Relaxed structures from a DFT study of the Ti vacancy on Si-terminated C49 TiSi2(021)

They can include metastable forms and reference structures, such as a clean host or a free molecule. Learned potentials proposed many of the starting structures, and made any amorphous part.

A slab (Si84Ti41), relaxed in r2SCAN with the first 49 atoms held:
125
Lattice="12.3443 7.6398 0 -12.3443 7.6398 0 0 0 24" pbc="T T F"
Si -1.764 3.046 6.5
Si 1.763 3.046 6.5
Si -7.054 10.686 6.5
Si -3.527 10.686 6.5
Si 0 10.686 6.5
Si 3.527 10.686 6.5
Si 7.054 10.686 6.5
Si -10.581 7.56 6.866
Si -7.054 7.56 6.866
Si -3.527 7.56 6.866
Si 0 7.56 6.866
Si 3.527 7.56 6.866
Si 7.054 7.56 6.866
Si 10.581 7.56 6.866
Ti -7.054 4.976 7.518
Ti -3.527 4.976 7.518
Ti 0 4.976 7.518
Ti 3.527 4.976 7.518
Ti 7.054 4.976 7.518
Ti -1.764 12.616 7.518
Ti 1.763 12.616 7.518
Ti 0 1.678 7.794
Ti -8.817 9.318 7.794
Ti -5.29 9.318 7.794
Ti -1.764 9.318 7.794
Ti 1.764 9.318 7.794
Ti 5.29 9.318 7.794
Ti 8.817 9.318 7.794
Si -8.817 6.735 8.446
Si -5.29 6.735 8.446
Si -1.764 6.735 8.446
Si 1.764 6.735 8.446
Si 5.29 6.735 8.446
Si 8.817 6.735 8.446
Si 0 14.375 8.446
Si -5.29 3.609 8.812
Si -1.764 3.609 8.812
Si 1.763 3.609 8.812
Si 5.29 3.609 8.812
Si -3.527 11.248 8.812
Si 0 11.248 8.812
Si 3.527 11.248 8.812
Si -1.764 1.382 9.653
Si 1.764 1.382 9.653
Si -7.054 9.022 9.653
Si -3.527 9.022 9.653
Si 0 9.022 9.653
Si 3.527 9.022 9.653
Si 7.054 9.022 9.653
Si -7.056 5.89 10.043
Si -3.525 5.89 10.043
Si -0.008 5.893 10.035
Si 3.525 5.881 10.032
Si 7.054 5.887 10.032
Si -1.762 13.521 10.032
Si 1.771 13.533 10.035
Ti -5.29 10.958 10.629
Ti -3.531 3.312 10.665
Ti -0.002 3.314 10.666
Ti 3.532 3.301 10.658
Ti -1.769 10.94 10.658
Ti 1.766 10.954 10.666
Ti 5.294 10.952 10.665
Ti -0.003 0.021 10.984
Ti -8.817 7.659 10.983
Ti -5.29 7.675 10.975
Ti -1.764 7.659 10.983
Ti 1.767 7.661 10.984
Ti 5.29 7.657 10.98
Ti 8.817 7.657 10.98
Si -5.29 5.082 11.631
Si -1.775 5.078 11.626
Si 1.752 5.079 11.612
Si 5.294 5.067 11.612
Si -3.531 12.707 11.612
Si 0.012 12.719 11.612
Si 3.538 12.718 11.626
Si -1.77 1.997 12.005
Si 1.763 1.996 11.995
Si 0.001 9.636 11.995
Si 3.533 9.637 12.005
Si 7.054 9.628 12.005
Si -6.954 9.684 12.08
Si -3.627 9.684 12.08
Si -10.577 7.419 12.826
Si -0.004 7.419 12.826
Si 3.54 7.415 12.831
Si 7.054 7.395 12.82
Si 10.568 7.415 12.831
Si -7.019 7.472 12.834
Si -3.562 7.472 12.834
Si 3.497 4.192 13.228
Si -5.29 11.706 13.211
Si -1.734 11.832 13.228
Si -3.533 4.204 13.287
Si -0.014 4.2 13.272
Si 1.777 11.84 13.272
Si 5.297 11.844 13.287
Ti -0.007 1.587 13.838
Ti -8.815 9.224 13.823
Ti -1.766 9.224 13.823
Ti 1.771 9.227 13.838
Ti 5.297 9.222 13.842
Ti 8.811 9.223 13.842
Ti -8.809 6.02 14.094
Ti -5.29 6.037 14.115
Ti -1.772 6.02 14.094
Ti 1.768 6.009 14.098
Ti 5.307 5.957 14.094
Ti 8.801 5.957 14.094
Ti -0.005 13.649 14.098
Si 5.19 3.409 14.734
Si -3.426 11.049 14.734
Si -5.29 3.476 14.816
Si -1.767 3.488 14.807
Si 1.751 3.492 14.8
Si 0.012 11.132 14.8
Si 3.531 11.128 14.807
Si -10.578 7.645 15.125
Si -0.003 7.645 15.125
Si 3.554 7.636 15.129
Si 7.054 7.633 15.122
Si 10.554 7.636 15.129
Si -6.977 7.748 15.121
Si -3.604 7.747 15.121

A slab (Si84Ti41), relaxed in r2SCAN with the first 49 atoms held:
125
Lattice="12.3443 7.6398 0 -12.3443 7.6398 0 0 0 24" pbc="T T F"
Si -1.764 3.046 6.5
Si 1.763 3.046 6.5
Si -7.054 10.686 6.5
Si -3.527 10.686 6.5
Si 0 10.686 6.5
Si 3.527 10.686 6.5
Si 7.054 10.686 6.5
Si -10.581 7.56 6.866
Si -7.054 7.56 6.866
Si -3.527 7.56 6.866
Si 0 7.56 6.866
Si 3.527 7.56 6.866
Si 7.054 7.56 6.866
Si 10.581 7.56 6.866
Ti -7.054 4.976 7.518
Ti -3.527 4.976 7.518
Ti 0 4.976 7.518
Ti 3.527 4.976 7.518
Ti 7.054 4.976 7.518
Ti -1.764 12.616 7.518
Ti 1.763 12.616 7.518
Ti 0 1.678 7.794
Ti -8.817 9.318 7.794
Ti -5.29 9.318 7.794
Ti -1.764 9.318 7.794
Ti 1.764 9.318 7.794
Ti 5.29 9.318 7.794
Ti 8.817 9.318 7.794
Si -8.817 6.735 8.446
Si -5.29 6.735 8.446
Si -1.764 6.735 8.446
Si 1.764 6.735 8.446
Si 5.29 6.735 8.446
Si 8.817 6.735 8.446
Si 0 14.375 8.446
Si -5.29 3.609 8.812
Si -1.764 3.609 8.812
Si 1.763 3.609 8.812
Si 5.29 3.609 8.812
Si -3.527 11.248 8.812
Si 0 11.248 8.812
Si 3.527 11.248 8.812
Si -1.764 1.382 9.653
Si 1.764 1.382 9.653
Si -7.054 9.022 9.653
Si -3.527 9.022 9.653
Si 0 9.022 9.653
Si 3.527 9.022 9.653
Si 7.054 9.022 9.653
Si -7.047 5.892 10.034
Si -3.527 5.888 10.044
Si -0.001 5.889 10.041
Si 3.51 5.899 10.026
Si 7.052 5.893 10.028
Si -1.752 13.539 10.019
Si 1.769 13.528 10.031
Ti -5.284 10.93 10.646
Ti -1.764 10.963 10.643
Ti -3.523 3.312 10.665
Ti -0.002 3.31 10.668
Ti 3.526 3.32 10.675
Ti 1.758 10.945 10.658
Ti 5.291 10.955 10.664
Ti 0.003 0.025 10.976
Ti -8.819 7.661 10.992
Ti -5.29 7.659 10.986
Ti -1.762 7.671 10.975
Ti 1.762 7.656 10.988
Ti 5.291 7.663 10.978
Ti 8.818 7.659 10.98
Si -5.281 5.078 11.624
Si -1.759 5.079 11.636
Si 1.746 5.08 11.63
Si 5.271 5.084 11.614
Si -3.507 12.72 11.612
Si -0.012 12.714 11.628
Si 3.54 12.716 11.612
Si -1.762 1.98 12.006
Si 1.76 1.988 12.008
Si -7.052 9.62 11.993
Si -3.438 9.636 12.042
Si 3.522 9.63 11.994
Si 7.058 9.644 12.002
Si -0.101 9.685 12.088
Si -10.601 7.404 12.838
Si -7.051 7.413 12.832
Si 3.537 7.407 12.831
Si 7.061 7.423 12.835
Si 10.577 7.378 12.822
Si -0.042 7.475 12.84
Si -3.496 7.467 12.853
Si -5.29 11.839 13.051
Si -1.741 11.792 13.173
Si 1.799 11.836 13.216
Si -3.522 4.206 13.28
Si -0.009 4.201 13.302
Si 3.508 4.232 13.256
Si 5.303 11.842 13.274
Ti -0.011 1.577 13.847
Ti -5.297 9.22 13.835
Ti 1.763 9.22 13.836
Ti 5.287 9.234 13.828
Ti 8.829 9.228 13.843
Ti -8.818 9.236 13.86
Ti -8.819 6.015 14.092
Ti -5.28 6.016 14.09
Ti -1.772 6.033 14.121
Ti 1.757 6.024 14.097
Ti 5.341 5.993 14.098
Ti 8.775 5.969 14.093
Ti -0.018 13.593 14.114
Si 0.124 11.048 14.74
Si 5.216 3.392 14.809
Si -5.285 3.496 14.807
Si -1.781 3.475 14.813
Si 1.785 3.487 14.804
Si 3.537 11.134 14.798
Si -10.613 7.632 15.139
Si 3.549 7.628 15.128
Si 10.553 7.611 15.125
Si -7.039 7.66 15.129
Si -0.084 7.725 15.131
Si 7.064 7.707 15.134
Si -3.484 7.785 15.144
Si -4.877 11.567 15.318

A slab (Si84Ti41), relaxed in r2SCAN with the first 49 atoms held:
125
Lattice="12.3443 7.6398 0 -12.3443 7.6398 0 0 0 24" pbc="T T F"
Si -1.764 3.046 6.5
Si 1.763 3.046 6.5
Si -7.054 10.686 6.5
Si -3.527 10.686 6.5
Si 0 10.686 6.5
Si 3.527 10.686 6.5
Si 7.054 10.686 6.5
Si -10.581 7.56 6.866
Si -7.054 7.56 6.866
Si -3.527 7.56 6.866
Si 0 7.56 6.866
Si 3.527 7.56 6.866
Si 7.054 7.56 6.866
Si 10.581 7.56 6.866
Ti -7.054 4.976 7.518
Ti -3.527 4.976 7.518
Ti 0 4.976 7.518
Ti 3.527 4.976 7.518
Ti 7.054 4.976 7.518
Ti -1.764 12.616 7.518
Ti 1.763 12.616 7.518
Ti 0 1.678 7.794
Ti -8.817 9.318 7.794
Ti -5.29 9.318 7.794
Ti -1.764 9.318 7.794
Ti 1.764 9.318 7.794
Ti 5.29 9.318 7.794
Ti 8.817 9.318 7.794
Si -8.817 6.735 8.446
Si -5.29 6.735 8.446
Si -1.764 6.735 8.446
Si 1.764 6.735 8.446
Si 5.29 6.735 8.446
Si 8.817 6.735 8.446
Si 0 14.375 8.446
Si -5.29 3.609 8.812
Si -1.764 3.609 8.812
Si 1.763 3.609 8.812
Si 5.29 3.609 8.812
Si -3.527 11.248 8.812
Si 0 11.248 8.812
Si 3.527 11.248 8.812
Si -1.764 1.382 9.653
Si 1.764 1.382 9.653
Si -7.054 9.022 9.653
Si -3.527 9.022 9.653
Si 0 9.022 9.653
Si 3.527 9.022 9.653
Si 7.054 9.022 9.653
Si -7.058 5.892 10.045
Si -3.523 5.89 10.045
Si 0.004 5.887 10.039
Si 3.517 5.883 10.029
Si 7.05 5.895 10.034
Si -1.754 13.527 10.022
Si 1.76 13.532 10.042
Ti -5.278 10.951 10.634
Ti -3.532 3.314 10.663
Ti -0.001 3.314 10.668
Ti 3.536 3.296 10.676
Ti -1.768 10.942 10.653
Ti 1.762 10.961 10.667
Ti 5.291 10.963 10.667
Ti -0.012 0.019 10.985
Ti -8.818 7.663 10.991
Ti -5.285 7.672 10.977
Ti -1.763 7.663 10.99
Ti 1.772 7.66 10.982
Ti 5.28 7.669 10.969
Ti 8.816 7.662 10.978
Si -5.292 5.088 11.635
Si -1.768 5.077 11.623
Si 1.772 5.065 11.636
Si 5.285 5.077 11.627
Si -3.509 12.723 11.609
Si -0.023 12.699 11.644
Si 3.528 12.721 11.631
Si -1.772 1.999 12.004
Si 1.749 1.981 11.993
Si -6.96 9.633 12.042
Si 0.007 9.625 11.991
Si 3.525 9.644 12.002
Si 7.048 9.645 11.998
Si -3.588 9.654 12.051
Si -10.601 7.399 12.824
Si -7.018 7.433 12.832
Si 0.022 7.396 12.815
Si 3.545 7.424 12.829
Si 7.04 7.417 12.815
Si 10.55 7.416 12.835
Si -3.551 7.486 12.867
Si -5.279 11.77 13.062
Si -1.801 11.815 13.246
Si -3.533 4.219 13.275
Si -0.003 4.188 13.28
Si 3.54 4.187 13.307
Si 1.755 11.839 13.284
Si 5.296 11.865 13.3
Ti -0.022 1.584 13.844
Ti -8.839 9.21 13.815
Ti -1.709 9.196 13.829
Ti 1.765 9.231 13.841
Ti 8.807 9.243 13.839
Ti 5.286 9.254 13.832
Ti -8.822 6.034 14.097
Ti -1.769 6.011 14.076
Ti 1.784 6 14.106
Ti 5.307 5.998 14.067
Ti 8.742 5.978 14.082
Ti -5.275 6.056 14.131
Ti -0.03 13.646 14.109
Si -6.941 10.759 14.628
Si -5.282 3.498 14.814
Si -1.774 3.499 14.803
Si 1.761 3.46 14.794
Si -0.046 11.124 14.786
Si 3.52 11.145 14.806
Si -10.601 7.644 15.124
Si -0.004 7.625 15.112
Si 3.558 7.644 15.127
Si 10.53 7.625 15.134
Si 7.04 7.725 15.113
Si -6.992 7.751 15.119
Si -3.516 7.777 15.168
Si -5.17 11.946 15.409

A slab (Si84Ti41), relaxed in r2SCAN with the first 49 atoms held:
125
Lattice="12.3443 7.6398 0 -12.3443 7.6398 0 0 0 24" pbc="T T F"
Si -1.764 3.046 6.5
Si 1.763 3.046 6.5
Si -7.054 10.686 6.5
Si -3.527 10.686 6.5
Si 0 10.686 6.5
Si 3.527 10.686 6.5
Si 7.054 10.686 6.5
Si -10.581 7.56 6.866
Si -7.054 7.56 6.866
Si -3.527 7.56 6.866
Si 0 7.56 6.866
Si 3.527 7.56 6.866
Si 7.054 7.56 6.866
Si 10.581 7.56 6.866
Ti -7.054 4.976 7.518
Ti -3.527 4.976 7.518
Ti 0 4.976 7.518
Ti 3.527 4.976 7.518
Ti 7.054 4.976 7.518
Ti -1.764 12.616 7.518
Ti 1.763 12.616 7.518
Ti 0 1.678 7.794
Ti -8.817 9.318 7.794
Ti -5.29 9.318 7.794
Ti -1.764 9.318 7.794
Ti 1.764 9.318 7.794
Ti 5.29 9.318 7.794
Ti 8.817 9.318 7.794
Si -8.817 6.735 8.446
Si -5.29 6.735 8.446
Si -1.764 6.735 8.446
Si 1.764 6.735 8.446
Si 5.29 6.735 8.446
Si 8.817 6.735 8.446
Si 0 14.375 8.446
Si -5.29 3.609 8.812
Si -1.764 3.609 8.812
Si 1.763 3.609 8.812
Si 5.29 3.609 8.812
Si -3.527 11.248 8.812
Si 0 11.248 8.812
Si 3.527 11.248 8.812
Si -1.764 1.382 9.653
Si 1.764 1.382 9.653
Si -7.054 9.022 9.653
Si -3.527 9.022 9.653
Si 0 9.022 9.653
Si 3.527 9.022 9.653
Si 7.054 9.022 9.653
Si -0.001 5.9 10.049
Si 3.529 5.897 10.037
Si 7.055 5.879 10.016
Si -1.745 13.529 10.003
Si 1.752 13.511 10.046
Si -7.069 5.89 10.05
Si -3.53 5.9 10.062
Ti -1.757 10.965 10.574
Ti -3.523 3.31 10.674
Ti -0.004 3.327 10.677
Ti 3.513 3.328 10.688
Ti -5.286 10.936 10.675
Ti 1.758 10.926 10.673
Ti 5.293 10.959 10.662
Ti 8.823 7.683 10.909
Ti -8.85 7.658 10.999
Ti -5.291 7.676 11.013
Ti -1.764 7.685 10.995
Ti 1.787 7.656 10.993
Ti 5.325 7.66 10.988
Ti 12.32 7.651 10.996
Si -5.294 5.081 11.628
Si 1.762 5.091 11.642
Si 5.301 5.074 11.648
Si -0.022 12.675 11.648
Si 3.487 12.695 11.649
Si -3.499 12.796 11.633
Si -1.766 5.099 11.653
Si -1.753 1.948 11.99
Si 1.724 1.971 12.006
Si -7.106 9.612 11.983
Si 3.571 9.606 11.983
Si 7.053 9.593 11.989
Si -3.424 9.737 12.106
Si -0.107 9.672 12.06
Si 7.214 7.321 12.825
Si 10.448 7.321 12.821
Si -10.67 7.375 12.847
Si -7.105 7.393 12.829
Si -0.011 7.449 12.837
Si 3.612 7.362 12.833
Si -3.5 7.552 12.939
Si -1.809 11.594 13.063
Si -5.2 11.849 13.083
Si -3.532 4.238 13.283
Si 3.53 4.242 13.291
Si -0.012 4.258 13.316
Si 1.679 11.772 13.335
Si 5.259 11.827 13.276
Ti -5.386 9.223 13.783
Ti 1.857 9.196 13.765
Ti 5.336 9.225 13.84
Ti 8.828 9.272 13.782
Ti -0.054 1.626 13.861
Ti -8.895 9.217 13.866
Ti -8.876 5.997 14.11
Ti -5.318 6.028 14.069
Ti -1.791 6.109 14.126
Ti 1.769 6.077 14.1
Ti -0.139 13.573 14.131
Ti 5.464 5.974 14.164
Si -0.24 10.619 14.717
Si 5.169 3.27 14.807
Si -5.313 3.483 14.773
Si -1.771 3.511 14.803
Si 1.768 3.53 14.808
Ti -2.861 10.032 14.819
Si 3.514 11.09 14.783
Si 10.16 7.345 15.101
Si 7.479 7.465 15.112
Si -10.729 7.597 15.14
Si 3.622 7.619 15.127
Si -7.108 7.652 15.134
Si -0.172 8.104 15.095
Si -3.743 7.702 15.274
Si -5.013 11.499 15.377

A slab (Si84Ti41), relaxed in r2SCAN with the first 49 atoms held:
125
Lattice="12.3443 7.6398 0 -12.3443 7.6398 0 0 0 24" pbc="T T F"
Si -1.764 3.046 6.5
Si 1.763 3.046 6.5
Si -7.054 10.686 6.5
Si -3.527 10.686 6.5
Si 0 10.686 6.5
Si 3.527 10.686 6.5
Si 7.054 10.686 6.5
Si -10.581 7.56 6.866
Si -7.054 7.56 6.866
Si -3.527 7.56 6.866
Si 0 7.56 6.866
Si 3.527 7.56 6.866
Si 7.054 7.56 6.866
Si 10.581 7.56 6.866
Ti -7.054 4.976 7.518
Ti -3.527 4.976 7.518
Ti 0 4.976 7.518
Ti 3.527 4.976 7.518
Ti 7.054 4.976 7.518
Ti -1.764 12.616 7.518
Ti 1.763 12.616 7.518
Ti 0 1.678 7.794
Ti -8.817 9.318 7.794
Ti -5.29 9.318 7.794
Ti -1.764 9.318 7.794
Ti 1.764 9.318 7.794
Ti 5.29 9.318 7.794
Ti 8.817 9.318 7.794
Si -8.817 6.735 8.446
Si -5.29 6.735 8.446
Si -1.764 6.735 8.446
Si 1.764 6.735 8.446
Si 5.29 6.735 8.446
Si 8.817 6.735 8.446
Si 0 14.375 8.446
Si -5.29 3.609 8.812
Si -1.764 3.609 8.812
Si 1.763 3.609 8.812
Si 5.29 3.609 8.812
Si -3.527 11.248 8.812
Si 0 11.248 8.812
Si 3.527 11.248 8.812
Si -1.764 1.382 9.653
Si 1.764 1.382 9.653
Si -7.054 9.022 9.653
Si -3.527 9.022 9.653
Si 0 9.022 9.653
Si 3.527 9.022 9.653
Si 7.054 9.022 9.653
Si 3.519 5.88 10.028
Si 7.047 5.902 10.017
Si -1.746 13.538 10.011
Si 1.76 13.518 10.036
Si -7.053 5.893 10.055
Si -3.524 5.907 10.07
Si -0.005 5.901 10.052
Ti -5.311 10.966 10.582
Ti -1.756 10.964 10.617
Ti -3.523 3.303 10.654
Ti 0 3.316 10.664
Ti 3.545 3.286 10.672
Ti 1.747 10.937 10.668
Ti 5.292 10.954 10.661
Ti -0.003 0.019 10.979
Ti -8.815 7.658 10.99
Ti -5.261 7.679 11.005
Ti -1.778 7.685 11.05
Ti 1.757 7.678 10.99
Ti 5.291 7.659 10.98
Ti 8.82 7.673 10.952
Si 1.796 5.049 11.641
Si 5.291 5.044 11.621
Si -5.281 5.071 11.624
Si -1.778 5.073 11.63
Si -3.493 12.739 11.573
Si -0.021 12.677 11.645
Si 3.493 12.692 11.641
Si -1.764 1.982 11.996
Si 1.755 1.985 11.993
Si 3.533 9.636 11.993
Si 7.062 9.638 11.998
Si -6.918 9.601 12.054
Si -0.105 9.631 12.082
Si -3.566 9.785 12.067
Si 0.062 7.325 12.843
Si -10.592 7.394 12.812
Si -7.031 7.373 12.823
Si 3.551 7.413 12.817
Si 7.084 7.41 12.81
Si 10.556 7.377 12.799
Si -5.211 11.78 13.023
Si -3.619 7.72 13.215
Si -1.865 11.716 13.175
Si -3.532 4.205 13.283
Si 0.016 4.172 13.264
Si 3.578 4.161 13.259
Si 1.689 11.802 13.275
Si 5.267 11.812 13.27
Ti -0.019 1.578 13.837
Ti -8.838 9.212 13.817
Ti 1.826 9.196 13.839
Ti 5.304 9.215 13.834
Ti 8.836 9.224 13.831
Ti 8.802 5.93 14.045
Ti -1.72 6.007 14.031
Ti 5.33 6.025 14.048
Ti -0.025 13.659 14.043
Ti -5.32 5.949 14.065
Ti -8.826 6.004 14.076
Ti 1.827 5.968 14.085
Si -1.485 8.837 14.143
Ti -3.678 10.3 14.624
Si -6.394 9.919 14.661
Si -5.304 3.462 14.796
Si -1.765 3.494 14.79
Si 1.813 3.46 14.781
Si 3.469 11.122 14.782
Si -10.617 7.628 15.107
Si 3.564 7.637 15.118
Si 10.535 7.599 15.103
Si 7.1 7.69 15.115
Si -7.093 7.609 15.205
Si 0.132 7.588 15.261
Si 6.88 4.434 15.368
Si -4.711 8.152 15.365

A slab (Si84Ti41), relaxed in r2SCAN with the first 49 atoms held:
125
Lattice="12.3443 7.6398 0 -12.3443 7.6398 0 0 0 24" pbc="T T F"
Si -1.764 3.046 6.5
Si 1.763 3.046 6.5
Si -7.054 10.686 6.5
Si -3.527 10.686 6.5
Si 0 10.686 6.5
Si 3.527 10.686 6.5
Si 7.054 10.686 6.5
Si -10.581 7.56 6.866
Si -7.054 7.56 6.866
Si -3.527 7.56 6.866
Si 0 7.56 6.866
Si 3.527 7.56 6.866
Si 7.054 7.56 6.866
Si 10.581 7.56 6.866
Ti -7.054 4.976 7.518
Ti -3.527 4.976 7.518
Ti 0 4.976 7.518
Ti 3.527 4.976 7.518
Ti 7.054 4.976 7.518
Ti -1.764 12.616 7.518
Ti 1.763 12.616 7.518
Ti 0 1.678 7.794
Ti -8.817 9.318 7.794
Ti -5.29 9.318 7.794
Ti -1.764 9.318 7.794
Ti 1.764 9.318 7.794
Ti 5.29 9.318 7.794
Ti 8.817 9.318 7.794
Si -8.817 6.735 8.446
Si -5.29 6.735 8.446
Si -1.764 6.735 8.446
Si 1.764 6.735 8.446
Si 5.29 6.735 8.446
Si 8.817 6.735 8.446
Si 0 14.375 8.446
Si -5.29 3.609 8.812
Si -1.764 3.609 8.812
Si 1.763 3.609 8.812
Si 5.29 3.609 8.812
Si -3.527 11.248 8.812
Si 0 11.248 8.812
Si 3.527 11.248 8.812
Si -1.764 1.382 9.653
Si 1.764 1.382 9.653
Si -7.054 9.022 9.653
Si -3.527 9.022 9.653
Si 0 9.022 9.653
Si 3.527 9.022 9.653
Si 7.054 9.022 9.653
Si -7.067 5.902 10.047
Si -3.516 5.909 10.042
Si -0.004 5.888 10.035
Si 3.523 5.881 10.037
Si 7.052 5.885 10.044
Si -1.761 13.531 10.035
Si 1.764 13.538 10.031
Ti -3.537 3.334 10.693
Ti -0.008 3.316 10.665
Ti 3.524 3.315 10.674
Ti 5.284 10.948 10.668
Ti -5.288 10.952 10.674
Ti -1.755 10.969 10.658
Ti 1.763 10.956 10.664
Ti -5.293 7.703 10.94
Ti 0.01 0.024 10.982
Ti -8.8 7.661 11.009
Ti -1.758 7.675 10.981
Ti 1.75 7.655 10.979
Ti 5.292 7.663 10.991
Ti 8.813 7.669 10.991
Si -5.298 5.133 11.592
Si -1.781 5.099 11.643
Si 1.75 5.069 11.627
Si 5.286 5.073 11.635
Si -3.522 12.72 11.63
Si 0.007 12.72 11.623
Si 3.525 12.728 11.632
Si -1.752 1.982 11.992
Si 1.751 1.999 11.993
Si -7.054 9.628 12.018
Si -3.491 9.642 11.983
Si -0.003 9.65 11.998
Si 3.499 9.588 11.982
Si 7.045 9.608 12.028
Si -10.567 7.417 12.827
Si -3.57 7.402 12.796
Si -0.014 7.428 12.824
Si 3.495 7.366 12.814
Si 7.054 7.398 12.845
Si 10.603 7.396 12.817
Si -6.951 7.434 12.942
Si 5.069 11.654 13.24
Si -3.449 4.136 13.301
Si -0.026 4.183 13.288
Si 3.514 4.198 13.276
Si -1.755 11.844 13.272
Si 1.753 11.818 13.279
Si -5.286 11.859 13.282
Ti 0.007 1.581 13.83
Ti 5.211 9.141 13.828
Ti 1.744 9.215 13.826
Ti 8.881 9.186 13.829
Ti -8.846 9.278 13.826
Ti -5.235 9.271 13.776
Ti -1.764 9.263 13.834
Si -5.465 5.192 14.029
Ti -8.845 5.981 14.104
Ti -1.751 6.036 14.12
Ti 1.736 6.004 14.092
Ti 5.298 6.014 14.1
Ti 8.816 6.026 14.099
Ti 0.018 13.651 14.091
Si 1.758 3.465 14.786
Si 5.278 3.459 14.776
Si -3.505 11.129 14.788
Si -0.021 11.115 14.801
Si -1.75 3.484 14.863
Si 3.431 11.078 14.872
Si -3.733 7.485 15.092
Si 3.499 7.632 15.11
Si 10.598 7.647 15.113
Si -10.516 7.66 15.128
Si -0.025 7.68 15.123
Si 7.057 7.752 15.146
Si -6.242 7.12 15.193

A slab (Si84Ti41), relaxed in r2SCAN with the first 49 atoms held:
125
Lattice="12.3443 7.6398 0 -12.3443 7.6398 0 0 0 24" pbc="T T F"
Si -1.764 3.046 6.5
Si 1.763 3.046 6.5
Si -7.054 10.686 6.5
Si -3.527 10.686 6.5
Si 0 10.686 6.5
Si 3.527 10.686 6.5
Si 7.054 10.686 6.5
Si -10.581 7.56 6.866
Si -7.054 7.56 6.866
Si -3.527 7.56 6.866
Si 0 7.56 6.866
Si 3.527 7.56 6.866
Si 7.054 7.56 6.866
Si 10.581 7.56 6.866
Ti -7.054 4.976 7.518
Ti -3.527 4.976 7.518
Ti 0 4.976 7.518
Ti 3.527 4.976 7.518
Ti 7.054 4.976 7.518
Ti -1.764 12.616 7.518
Ti 1.763 12.616 7.518
Ti 0 1.678 7.794
Ti -8.817 9.318 7.794
Ti -5.29 9.318 7.794
Ti -1.764 9.318 7.794
Ti 1.764 9.318 7.794
Ti 5.29 9.318 7.794
Ti 8.817 9.318 7.794
Si -8.817 6.735 8.446
Si -5.29 6.735 8.446
Si -1.764 6.735 8.446
Si 1.764 6.735 8.446
Si 5.29 6.735 8.446
Si 8.817 6.735 8.446
Si 0 14.375 8.446
Si -5.29 3.609 8.812
Si -1.764 3.609 8.812
Si 1.763 3.609 8.812
Si 5.29 3.609 8.812
Si -3.527 11.248 8.812
Si 0 11.248 8.812
Si 3.527 11.248 8.812
Si -1.764 1.382 9.653
Si 1.764 1.382 9.653
Si -7.054 9.022 9.653
Si -3.527 9.022 9.653
Si 0 9.022 9.653
Si 3.527 9.022 9.653
Si 7.054 9.022 9.653
Si -7.056 5.884 10.045
Si -3.53 5.887 10.035
Si -0.004 5.895 10.027
Si 3.528 5.895 10.022
Si 7.059 5.891 10.011
Si -1.764 13.534 10.038
Si 1.759 13.528 10.043
Ti -5.288 10.964 10.648
Ti -3.531 3.318 10.665
Ti -0.005 3.319 10.669
Ti 3.538 3.321 10.679
Ti 5.286 10.946 10.673
Ti -1.761 10.961 10.668
Ti 1.764 10.96 10.669
Ti 5.291 7.678 10.932
Ti -0.004 0.026 10.992
Ti -8.814 7.671 10.994
Ti -5.291 7.669 10.991
Ti -1.75 7.659 10.986
Ti 1.774 7.665 10.989
Ti 8.798 7.666 10.987
Si -5.289 5.073 11.634
Si -1.767 5.079 11.622
Si 1.769 5.077 11.637
Si -3.542 12.715 11.628
Si -0.011 12.717 11.636
Si 3.524 12.717 11.639
Si 5.319 5.163 11.729
Si -1.783 1.994 11.991
Si 1.762 1.996 12
Si -7.037 9.649 12.026
Si -3.517 9.648 11.994
Si 0.002 9.64 12.006
Si 3.519 9.579 11.997
Si 7.048 9.584 11.999
Si 3.639 7.308 12.832
Si 6.931 7.317 12.827
Si -10.585 7.417 12.834
Si -7.049 7.426 12.844
Si -3.512 7.414 12.818
Si 0.034 7.412 12.836
Si 10.545 7.406 12.821
Si 3.55 4.234 13.122
Si -0.013 4.218 13.239
Si -5.286 11.831 13.176
Si -3.529 4.193 13.278
Si -1.801 11.83 13.307
Si 1.75 11.845 13.287
Si 5.286 11.833 13.287
Ti -0.046 1.583 13.816
Ti -8.827 9.246 13.85
Ti -5.226 9.218 13.827
Ti -1.76 9.227 13.834
Ti 1.766 9.249 13.829
Ti 5.279 9.203 13.832
Ti 8.799 9.24 13.819
Ti -8.805 6.038 14.111
Ti -5.304 6.016 14.096
Ti -1.747 6.015 14.098
Ti 1.82 6.009 14.134
Ti 8.771 6.035 14.126
Ti -0.02 13.671 14.099
Si 1.587 3.271 14.803
Si -5.278 3.472 14.793
Si -1.744 3.468 14.784
Si -0.014 11.126 14.805
Si 3.506 11.128 14.795
Si -3.639 11.162 14.818
Si 6.846 7.49 15.114
Si -3.522 7.642 15.113
Si 3.699 7.555 15.115
Si -10.594 7.702 15.128
Si 0.04 7.654 15.131
Si 10.527 7.662 15.119
Si -7.033 7.767 15.141
Si 3.639 4.093 15.45
